Relaxed structures from a DFT study of Al on C's site next to O on C's site in C (Fd-3m)

They can include metastable forms and reference structures, such as a clean host or a free molecule. Learned potentials proposed many of the starting structures, and made any amorphous part.

A periodic cell (AlC254O, charge +1), relaxed in r2SCAN:
256
Lattice="-7.1195 7.1195 7.1195 7.1195 -7.1195 7.1195 7.1195 7.1195 -7.1195" pbc="T T T"
C 6.216 7.998 -4.44
C 7.861 6.112 -4.332
C 10.676 3.56 -3.562
C 5.325 5.333 -3.553
C 5.328 8.908 -3.551
C 8.874 5.313 -3.533
C 7.079 7.097 -3.516
C 9.786 2.669 -2.669
C 4.442 4.447 -2.667
C 4.442 8.005 -2.665
C 8.007 4.426 -2.646
C 6.195 6.23 -2.636
C 7.12 1.777 -1.778
C 8.895 3.548 -1.768
C 5.339 3.559 -1.779
C 3.556 5.343 -1.779
C 7.112 5.335 -1.768
C 5.321 7.117 -1.761
C 3.557 8.897 -1.781
C 9.786 0.89 -0.89
C 4.453 2.671 -0.891
C 8.009 2.663 -0.883
C 11.564 2.672 -0.892
C 6.226 4.448 -0.884
C 9.786 4.449 -0.889
C 2.669 4.458 -0.893
C 4.439 6.231 -0.88
C 8.006 6.228 -0.885
C 2.667 8.008 -0.889
C 6.225 8.008 -0.884
C 4.45 9.783 -0.892
C 2.668 11.536 -0.923
C 1.843 1.868 -0.088
C 7.121 0 0
C 10.673 0 -0.001
C 5.344 1.78 0
C 8.897 1.777 0.003
C 12.447 1.778 0.002
C 0 3.571 0.002
C 3.567 3.57 -0.008
C 7.12 3.558 0.003
C 10.675 3.561 0.001
C 1.779 5.345 0
C 5.337 5.341 0.003
C 8.898 5.339 0.002
C 0.002 7.121 0.003
C 3.554 7.12 0.005
C 7.118 7.119 0.003
C 1.779 8.897 0
C 5.34 8.897 0.002
C 3.563 10.667 -0.006
C 1.801 12.415 -0.039
O 0.767 1.011 0.769
C 9.785 -0.889 0.892
C 13.336 -0.9 0.901
C 4.461 0.891 0.889
C 8.009 0.889 0.891
C 11.559 0.89 0.89
C 2.678 2.682 0.901
C 6.234 2.673 0.891
C 9.786 2.67 0.89
C 0.889 4.458 0.89
C 4.453 4.456 0.894
C 8.009 4.45 0.89
C 2.667 6.232 0.892
C 6.229 6.231 0.892
C 0.89 8.008 0.891
C 4.448 8.009 0.891
C 2.67 9.785 0.888
C 0.888 11.557 0.889
C 7.12 -1.78 1.78
C 10.675 -1.78 1.78
Al 1.78 -0.002 1.782
C 5.344 0 1.78
C 8.897 0 1.78
C 12.447 0.001 1.779
C 3.602 1.819 1.803
C 7.121 1.78 1.78
C 10.673 1.781 1.78
C -0.09 1.868 1.844
C 1.777 3.571 1.779
C 5.357 3.577 1.783
C 8.898 3.56 1.78
C -0.002 5.345 1.78
C 3.558 5.343 1.78
C 7.123 5.344 1.78
C 1.779 7.12 1.78
C 5.338 7.12 1.78
C -0.001 8.897 1.78
C 3.559 8.898 1.78
C 1.778 10.674 1.78
C -0.041 12.415 1.803
C 9.786 -2.67 2.669
C 4.451 -0.885 2.665
C 8.008 -0.889 2.669
C 11.562 -0.894 2.674
C 6.233 0.892 2.671
C 9.785 0.888 2.669
C 0.9 2.682 2.68
C 4.482 2.703 2.669
C 8.01 2.669 2.669
C 11.56 2.673 2.671
C 9.787 4.45 2.668
C -0.894 4.458 2.671
C 2.672 4.456 2.674
C 6.238 4.459 2.668
C 0.891 6.232 2.669
C 4.448 6.232 2.669
C -0.891 8.008 2.669
C 2.668 8.01 2.669
C 0.887 9.785 2.671
C 4.449 9.788 2.668
C -0.925 11.536 2.669
C 2.664 11.566 2.665
C 2.786 1.037 2.788
C 7.119 -3.558 3.557
C 5.338 -1.778 3.558
C 8.898 -1.777 3.557
C 3.585 0.024 3.586
C 7.12 0 3.56
C 10.675 0 3.56
C 1.801 1.819 3.604
C 5.35 1.786 3.565
C 8.898 1.775 3.555
C -0.01 3.57 3.568
C 3.565 3.573 3.567
C 7.121 3.561 3.558
C 10.675 3.559 3.558
C -1.78 5.343 3.558
C 1.779 5.343 3.56
C 5.339 5.342 3.557
C 0.003 7.12 3.555
C 3.555 7.12 3.557
C 7.117 7.119 3.555
C -1.783 8.897 3.558
C 1.779 8.898 3.56
C 5.337 8.899 3.557
C -0.007 10.667 3.565
C 6.226 -4.447 4.446
C 4.445 -2.667 4.447
C 8.007 -2.663 4.443
C 9.786 -0.889 4.45
C 8.008 0.889 4.449
C 9.786 2.66 4.441
C -2.668 4.447 4.443
C 8.012 4.445 4.444
C -0.881 6.231 4.441
C 2.668 6.232 4.45
C 6.225 6.229 4.442
C -2.667 8.005 4.444
C 0.89 8.009 4.449
C 4.441 8.011 4.443
C 2.664 -0.885 4.453
C 6.229 -0.888 4.451
C 0.888 0.891 4.462
C 4.472 0.891 4.474
C -0.892 2.671 4.455
C 2.668 2.703 4.484
C 6.234 2.672 4.452
C 0.893 4.456 4.454
C 4.451 4.456 4.453
C -0.893 9.783 4.452
C 5.336 -3.558 5.338
C 8.903 -3.542 5.322
C 3.556 -1.778 5.339
C 7.119 -1.777 5.338
C 1.778 0 5.345
C 8.898 0 5.339
C -0.001 1.78 5.346
C 7.121 1.778 5.341
C 8.901 3.541 5.323
C -1.781 3.559 5.341
C 5.339 3.559 5.34
C -3.554 5.333 5.327
C 0.001 5.341 5.338
C 3.555 5.342 5.341
C 7.11 5.331 5.329
C -1.763 7.117 5.323
C 1.778 7.12 5.339
C 5.321 7.114 5.322
C -3.553 8.908 5.329
C 3.556 8.899 5.338
C 5.35 0.003 5.352
C 3.563 1.786 5.352
C 1.782 3.577 5.358
C 8.009 -4.427 6.207
C 6.226 -2.666 6.227
C 4.449 -0.888 6.231
C 8.008 -0.888 6.229
C 2.67 0.892 6.234
C 6.235 0.889 6.236
C 0.89 2.673 6.236
C 4.45 2.672 6.236
C 8.009 2.664 6.227
C -0.885 4.448 6.228
C 6.227 4.445 6.229
C 2.667 4.459 6.24
C -2.637 6.23 6.196
C 0.89 6.231 6.23
C 4.44 6.229 6.227
C -4.441 7.998 6.218
C -0.885 8.008 6.227
C 6.205 8.008 6.207
C 7.03 7.055 7.031
C 5.337 -1.777 7.12
C 3.559 0 7.121
C 1.779 1.78 7.122
C 5.34 1.778 7.122
C 0.001 3.558 7.121
C 3.557 3.561 7.122
C 7.118 3.554 7.12
C -1.769 5.335 7.114
C 1.778 5.344 7.124
C 5.328 5.331 7.111
C -3.517 7.097 7.08
C -4.333 6.112 7.862
C 6.205 -4.427 8.011
C 4.441 -2.663 8.008
C 2.668 -0.889 8.009
C 6.228 -0.888 8.009
C 0.89 0.889 8.011
C 4.448 0.889 8.01
C -0.885 2.663 8.011
C 2.667 2.669 8.011
C 6.225 2.664 8.011
C -2.647 4.426 8.009
C 4.442 4.445 8.014
C 0.889 4.45 8.011
C -0.887 6.228 8.008
C 5.321 -3.542 8.905
C 3.555 -1.777 8.899
C 1.779 0 8.899
C 5.338 0 8.899
C 0.002 1.777 8.898
C 3.554 1.775 8.899
C -1.769 3.548 8.896
C 5.321 3.541 8.902
C 1.778 3.56 8.899
C -3.535 5.313 8.876
C 0.891 -0.889 9.787
C 4.448 -0.889 9.787
C -0.892 0.89 9.787
C 2.667 0.888 9.787
C 0.888 2.67 9.787
C 4.439 2.66 9.788
C -0.89 4.449 9.788
C 1.779 -1.78 10.676
C 3.558 0 10.676
C 1.779 1.781 10.674
C 3.556 3.559 10.676
C 2.672 -0.894 11.563
C 0.889 0.89 11.561
C 2.669 2.673 11.561
C 1.777 0.001 12.448
C 0 1.778 12.448
C 0.9 -0.9 13.337

A periodic cell (AlC254O, net moment 1 μB), relaxed in r2SCAN:
256
Lattice="-7.1195 7.1195 7.1195 7.1195 -7.1195 7.1195 7.1195 7.1195 -7.1195" pbc="T T T"
C 4.449 6.227 -4.45
C 7.862 6.11 -4.343
C 10.676 3.561 -3.562
C 5.327 5.332 -3.555
C 8.873 5.316 -3.541
C 7.085 7.099 -3.527
C 6.225 2.664 -2.665
C 9.788 2.669 -2.667
C 4.442 4.449 -2.667
C 4.451 8.008 -2.673
C 8.008 4.427 -2.649
C 6.199 6.233 -2.643
C 3.552 1.788 -1.774
C 7.119 1.778 -1.776
C 10.679 1.779 -1.779
C 8.896 3.549 -1.769
C 5.338 3.56 -1.778
C 3.558 5.347 -1.779
C 7.114 5.337 -1.771
C 5.326 7.119 -1.766
C 3.562 8.896 -1.786
C 2.657 0.887 -0.876
C 6.232 0.89 -0.89
C 9.789 0.891 -0.888
C 4.451 2.676 -0.885
C 8.01 2.665 -0.883
C 9.788 4.449 -0.889
C 2.673 4.466 -0.891
C 6.228 4.451 -0.885
C 4.443 6.236 -0.882
C 8.007 6.229 -0.888
C 2.671 8.009 -0.892
C 4.453 9.783 -0.893
C 2.668 11.529 -0.924
C 7.12 0.001 0.002
C 5.341 1.782 0.001
C 8.899 1.778 0.003
C 12.465 1.772 0.007
C 1.821 1.914 -0.024
C 3.579 3.59 0.001
C 7.12 3.56 0.002
C 5.343 5.349 0.003
C 1.781 5.353 0
C 0.001 7.123 0.003
C 3.557 7.123 0.003
C 1.78 8.896 -0.002
C 3.564 10.665 -0.008
C 1.797 12.404 -0.047
C 6.23 -0.89 0.89
C 9.787 -0.889 0.893
C 4.456 0.893 0.891
C 8.01 0.889 0.891
C 11.57 0.888 0.889
O 0.892 1.26 0.894
C 2.704 2.727 0.899
C 6.233 2.674 0.891
C 9.79 2.67 0.889
C 0.891 4.472 0.893
C 4.462 4.469 0.893
C 8.011 4.451 0.89
C 2.67 6.239 0.892
C 6.233 6.235 0.891
C 0.89 8.01 0.891
C 4.45 8.011 0.891
C 2.671 9.784 0.888
C 0.886 11.549 0.888
Al 1.723 0.021 1.724
C 7.118 -1.78 1.781
C 5.34 0.001 1.779
C 8.899 0 1.779
C 12.462 -0.004 1.768
C 3.597 1.823 1.802
C 7.121 1.779 1.778
C 10.68 1.779 1.778
C -0.026 1.914 1.822
C 1.788 3.597 1.79
C 5.357 3.578 1.782
C 8.9 3.559 1.778
C 7.124 5.344 1.78
C -0.002 5.353 1.782
C 3.564 5.353 1.782
C 1.779 7.125 1.781
C 5.341 7.123 1.781
C -0.003 8.896 1.782
C 3.56 8.899 1.781
C 1.777 10.671 1.778
C -0.049 12.404 1.799
C 6.229 -2.671 2.67
C 9.785 -2.669 2.671
C 4.446 -0.885 2.664
C 8.008 -0.888 2.668
C -0.878 0.887 2.658
C 6.231 0.891 2.669
C 9.79 0.887 2.666
C 0.898 2.727 2.706
C 4.479 2.702 2.67
C 8.01 2.665 2.663
C -0.893 4.466 2.674
C 2.677 4.471 2.678
C 6.239 4.457 2.666
C 0.891 6.239 2.671
C 4.451 6.236 2.67
C -0.894 8.009 2.672
C 2.668 8.011 2.67
C 0.886 9.784 2.672
C -0.926 11.529 2.67
C 2.662 11.566 2.664
C 2.773 1.019 2.775
C 7.122 3.552 3.55
C 7.119 -3.559 3.562
C 10.673 -3.562 3.561
C 5.336 -1.777 3.557
C 8.898 -1.775 3.556
C 3.58 0.026 3.581
C 7.119 0.001 3.558
C 10.68 0 3.556
C -1.775 1.788 3.553
C 1.8 1.823 3.598
C 5.348 1.785 3.563
C 8.901 1.773 3.552
C -0.001 3.59 3.58
C 3.566 3.576 3.567
C 10.679 3.558 3.555
C -1.781 5.347 3.559
C 5.34 5.342 3.556
C 8.898 5.337 3.557
C 1.78 5.353 3.565
C 0.002 7.123 3.559
C 3.556 7.123 3.557
C 7.118 7.118 3.559
C -1.788 8.896 3.564
C 1.779 8.899 3.562
C 5.339 8.899 3.561
C -0.009 10.665 3.566
C 9.784 -4.445 4.449
C 4.446 -2.667 4.447
C 8.008 -2.659 4.444
C 2.662 -0.885 4.448
C 6.228 -0.886 4.449
C 9.789 -0.886 4.447
C 8.01 0.888 4.446
C 6.233 2.667 4.448
C 9.789 2.657 4.437
C -2.668 4.449 4.444
C 8.01 4.429 4.431
C -0.884 6.236 4.445
C 6.226 6.222 4.44
C 4.441 8.009 4.443
C 6.229 -4.451 4.455
C 0.89 0.893 4.457
C 4.469 0.89 4.47
C -0.887 2.676 4.453
C 2.668 2.702 4.481
C 0.891 4.469 4.464
C 4.451 4.455 4.452
C -4.452 6.227 4.451
C 2.668 6.236 4.452
C -2.675 8.008 4.453
C 0.89 8.011 4.452
C 7.124 -5.347 5.347
C 5.339 -3.558 5.34
C 8.9 -3.537 5.327
C 3.555 -1.777 5.337
C 7.118 -1.772 5.337
C 1.778 0.001 5.342
C 5.348 0.004 5.35
C 8.9 0.002 5.337
C 0 1.782 5.343
C 7.121 1.776 5.339
C 8.902 3.535 5.318
C -1.779 3.56 5.34
C 5.336 3.552 5.338
C -3.557 5.332 5.328
C 0.002 5.349 5.345
C 3.554 5.342 5.342
C 7.116 5.303 5.309
C -1.768 7.119 5.327
C 1.779 7.123 5.343
C 5.32 7.115 5.322
C 3.561 1.785 5.35
C 1.78 3.578 5.358
C 4.454 -4.451 6.231
C 8.012 -4.409 6.212
C 6.225 -2.658 6.227
C 4.447 -0.886 6.23
C 8.009 -0.883 6.228
C -0.892 0.89 6.233
C 2.668 0.891 6.233
C 6.233 0.888 6.235
C 0.889 2.674 6.235
C 4.446 2.667 6.235
C 8.01 2.66 6.224
C 6.222 4.43 6.224
C -0.886 4.451 6.23
C 2.664 4.457 6.24
C -2.644 6.233 6.2
C 0.889 6.235 6.234
C 4.438 6.222 6.228
C 8 6.182 6.202
C 6.222 7.981 6.224
C 6.968 6.918 6.969
C 3.56 -3.559 7.12
C 7.117 -3.532 7.118
C 1.779 -1.78 7.12
C 5.335 -1.772 7.119
C 0.001 0.001 7.121
C 3.556 0.001 7.121
C -1.778 1.778 7.12
C 1.776 1.779 7.122
C 5.337 1.776 7.122
C 7.116 3.546 7.117
C 0.001 3.56 7.122
C 3.548 3.552 7.124
C -1.773 5.337 7.115
C 1.778 5.344 7.126
C 5.308 5.303 7.117
C -3.529 7.099 7.086
C 3.557 7.118 7.119
C -4.345 6.11 7.863
C 6.21 -4.409 8.013
C 4.442 -2.659 8.009
C 2.667 -0.888 8.01
C 6.227 -0.883 8.01
C 0.889 0.889 8.011
C 4.445 0.888 8.011
C -0.885 2.665 8.012
C 2.662 2.665 8.012
C 6.223 2.66 8.011
C -2.651 4.427 8.009
C 4.429 4.429 8.011
C 0.888 4.451 8.012
C 6.2 6.182 8.002
C 5.325 -3.537 8.902
C 3.555 -1.775 8.899
C 1.778 0 8.901
C 5.335 0.002 8.901
C 0.002 1.778 8.901
C 3.55 1.773 8.902
C -1.77 3.549 8.897
C 5.316 3.535 8.904
C 1.776 3.559 8.902
C -3.543 5.316 8.875
C 3.555 5.337 8.899
C 4.447 -4.445 9.786
C 2.669 -2.669 9.787
C 0.891 -0.889 9.789
C 4.446 -0.886 9.791
C -0.89 0.891 9.791
C 2.664 0.887 9.791
C -2.669 2.669 9.79
C 0.888 2.67 9.792
C 4.436 2.657 9.791
C 3.554 0 10.682
C 1.776 1.779 10.682
C 0.888 0.888 11.572
C 1.766 -0.004 12.464

A periodic cell (AlC254O, charge -1), relaxed in r2SCAN:
256
Lattice="-7.1195 7.1195 7.1195 7.1195 -7.1195 7.1195 7.1195 7.1195 -7.1195" pbc="T T T"
C 4.453 6.225 -4.454
C 7.871 6.102 -4.347
C 5.327 5.329 -3.557
C 8.871 5.315 -3.549
C 7.091 7.097 -3.539
C 9.792 2.667 -2.665
C 4.442 4.449 -2.668
C 8.009 4.425 -2.651
C 4.456 8.009 -2.678
C 6.201 6.233 -2.65
C 3.544 1.789 -1.767
C 7.118 1.777 -1.774
C 10.687 1.778 -1.774
C 8.896 3.548 -1.769
C 5.338 3.561 -1.778
C 7.115 5.336 -1.775
C 3.559 5.352 -1.782
C 5.329 7.12 -1.771
C 3.565 8.895 -1.79
C 2.642 0.89 -0.865
C 6.229 0.891 -0.888
C 9.794 0.891 -0.885
C 4.451 2.681 -0.885
C 8.011 2.664 -0.883
C 9.788 4.448 -0.891
C 2.677 4.477 -0.894
C 6.229 4.452 -0.887
C 4.446 6.24 -0.885
C 8.007 6.23 -0.891
C 2.672 8.009 -0.894
C 4.455 9.781 -0.893
C 2.671 11.518 -0.925
C 1.806 12.386 -0.055
C 7.118 0.002 0.004
C 10.684 -0.003 0.002
C 5.337 1.782 0.002
C 8.901 1.777 0.004
C 1.824 1.975 -0.02
C 3.592 3.611 0.001
C 7.12 3.56 0.002
C 1.782 5.361 -0.001
C 5.348 5.355 0.003
C 3.56 7.126 0.003
C 1.781 8.895 -0.003
C 3.567 10.659 -0.009
C 6.226 -0.89 0.89
C 9.789 -0.89 0.892
C 4.446 0.892 0.889
C 8.009 0.889 0.89
C 11.579 0.885 0.891
C 6.231 2.673 0.89
C 9.792 2.669 0.889
C 2.726 2.764 0.89
C 0.892 4.485 0.893
C 4.47 4.48 0.892
C 8.01 4.45 0.889
C 2.672 6.244 0.893
C 6.236 6.238 0.891
C 0.889 8.01 0.891
C 4.453 8.012 0.893
C 2.672 9.78 0.889
C 0.886 11.538 0.888
O 0.96 1.477 0.961
Al 1.536 0.012 1.538
C 7.116 -1.78 1.78
C 5.332 0.001 1.776
C 8.9 0 1.777
C 12.471 -0.015 1.761
C 3.575 1.815 1.79
C 7.118 1.777 1.775
C 10.684 1.778 1.776
C -0.021 1.975 1.826
C 1.794 3.621 1.796
C 5.352 3.577 1.781
C 8.9 3.558 1.776
C 7.124 5.344 1.781
C -0.003 5.361 1.783
C 3.569 5.361 1.784
C 1.781 7.127 1.783
C 5.345 7.125 1.784
C -0.005 8.895 1.782
C 3.563 8.898 1.783
C 1.777 10.666 1.779
C -0.057 12.386 1.807
C -0.866 0.89 2.644
C 6.227 -2.671 2.67
C 9.785 -2.669 2.669
C 4.435 -0.886 2.657
C 8.007 -0.886 2.665
C 6.225 0.89 2.665
C 9.792 0.887 2.663
C 2.707 0.974 2.708
C 4.466 2.694 2.665
C 8.009 2.662 2.66
C 0.888 2.764 2.727
C -0.896 4.477 2.678
C 2.679 4.483 2.681
C 6.237 4.454 2.667
C 9.787 4.45 2.667
C 0.891 6.244 2.674
C 4.456 6.239 2.674
C -0.896 8.009 2.674
C 2.673 8.012 2.675
C 0.887 9.78 2.674
C -0.926 11.518 2.673
C 2.661 11.564 2.663
C -1.769 1.789 3.546
C 8.901 1.771 3.548
C 7.122 3.546 3.546
C 7.118 -3.559 3.564
C 10.672 -3.562 3.561
C 5.33 -1.776 3.553
C 8.897 -1.771 3.552
C 3.549 0.022 3.55
C 7.115 0.002 3.554
C 10.683 0 3.552
C 1.788 1.815 3.576
C 5.339 1.782 3.556
C -0.001 3.611 3.594
C 3.563 3.575 3.564
C 10.679 3.558 3.554
C 5.343 5.342 3.561
C 8.896 5.333 3.558
C -1.784 5.352 3.561
C 1.783 5.361 3.571
C 0.001 7.126 3.561
C 3.565 7.125 3.566
C 7.119 7.117 3.566
C -1.792 8.895 3.566
C 1.781 8.898 3.564
C -0.01 10.659 3.568
C 3.556 10.679 3.558
C 4.445 -2.668 4.446
C 8.008 -2.651 4.439
C 2.655 -0.886 4.436
C 6.223 -0.884 4.443
C 9.791 -0.883 4.444
C 0.887 0.892 4.447
C 8.008 0.888 4.443
C 6.228 2.663 4.443
C 9.789 2.654 4.434
C -2.669 4.449 4.444
C 8.006 4.42 4.427
C -0.886 6.24 4.448
C 6.233 -4.454 4.464
C 9.782 -4.442 4.45
C 4.45 0.888 4.451
C -0.886 2.681 4.453
C 2.664 2.694 4.467
C 0.89 4.48 4.472
C 4.451 4.453 4.452
C -4.456 6.225 4.454
C 2.672 6.239 4.457
C 6.234 6.219 4.451
C -2.68 8.009 4.457
C 0.891 8.012 4.455
C 4.457 8.006 4.459
C -0.895 9.781 4.456
C 5.34 -3.557 5.342
C 8.9 -3.523 5.321
C 3.552 -1.776 5.332
C 7.115 -1.766 5.333
C 1.775 0.001 5.334
C 5.337 0.005 5.339
C 8.899 0.004 5.334
C 0 1.782 5.339
C 3.555 1.782 5.34
C 7.117 1.774 5.335
C 5.335 3.548 5.337
C 8.902 3.529 5.314
C -1.78 3.561 5.34
C -3.558 5.329 5.329
C 3.559 5.342 5.344
C 7.122 5.293 5.309
C -1.772 7.12 5.331
C 1.782 7.125 5.346
C 7.134 -5.348 5.364
C 1.779 3.577 5.354
C 0.001 5.355 5.35
C 5.35 7.114 5.351
C 4.462 -4.454 6.235
C 8.015 -4.384 6.202
C 6.223 -2.649 6.225
C 4.442 -0.884 6.225
C 8.008 -0.879 6.225
C -0.89 0.891 6.231
C 2.663 0.89 6.227
C 6.226 0.888 6.228
C 0.888 2.673 6.232
C 4.442 2.663 6.229
C 8.008 2.656 6.222
C 6.221 4.423 6.222
C -0.888 4.452 6.231
C 2.665 4.454 6.238
C -2.651 6.233 6.203
C 0.889 6.238 6.238
C 4.449 6.219 6.235
C 7.99 6.153 6.203
C 6.272 7.962 6.274
C 5.362 -5.348 7.135
C 3.562 -3.559 7.12
C 7.114 -3.515 7.115
C 1.778 -1.78 7.118
C 5.331 -1.766 7.117
C 0.002 0.002 7.12
C 3.552 0.002 7.117
C 7.117 0.006 7.119
C -1.775 1.777 7.119
C 1.773 1.777 7.12
C 5.333 1.774 7.119
C 3.544 3.546 7.123
C 7.114 3.54 7.116
C 0 3.56 7.121
C -1.777 5.336 7.116
C 1.779 5.344 7.125
C 5.307 5.293 7.124
C 7.086 6.92 7.088
C -3.54 7.097 7.093
C -4.349 6.102 7.872
C 6.2 -4.384 8.017
C 4.437 -2.651 8.01
C 2.663 -0.886 8.009
C 6.224 -0.879 8.009
C 0.888 0.889 8.011
C 4.441 0.888 8.009
C -0.884 2.664 8.012
C 2.658 2.662 8.01
C 6.22 2.656 8.01
C -2.653 4.425 8.01
C 4.425 4.42 8.008
C 0.887 4.45 8.012
C 6.202 6.153 7.991
C 5.319 -3.523 8.902
C 3.551 -1.771 8.899
C 1.775 0 8.901
C 5.332 0.004 8.901
C 0.002 1.777 8.902
C 3.546 1.771 8.903
C -1.77 3.548 8.898
C 5.313 3.529 8.904
C 1.775 3.558 8.902
C -3.551 5.315 8.872
C 3.556 5.333 8.897
C 4.448 -4.442 9.784
C 0.89 -0.89 9.791
C 4.442 -0.883 9.792
C -0.887 0.891 9.795
C 2.661 0.887 9.793
C -2.667 2.667 9.793
C 0.887 2.669 9.794
C 4.433 2.654 9.791
C 3.55 0 10.685
C -1.776 1.778 10.688
C 1.775 1.778 10.686
C 0.889 0.885 11.581
C 1.759 -0.015 12.473
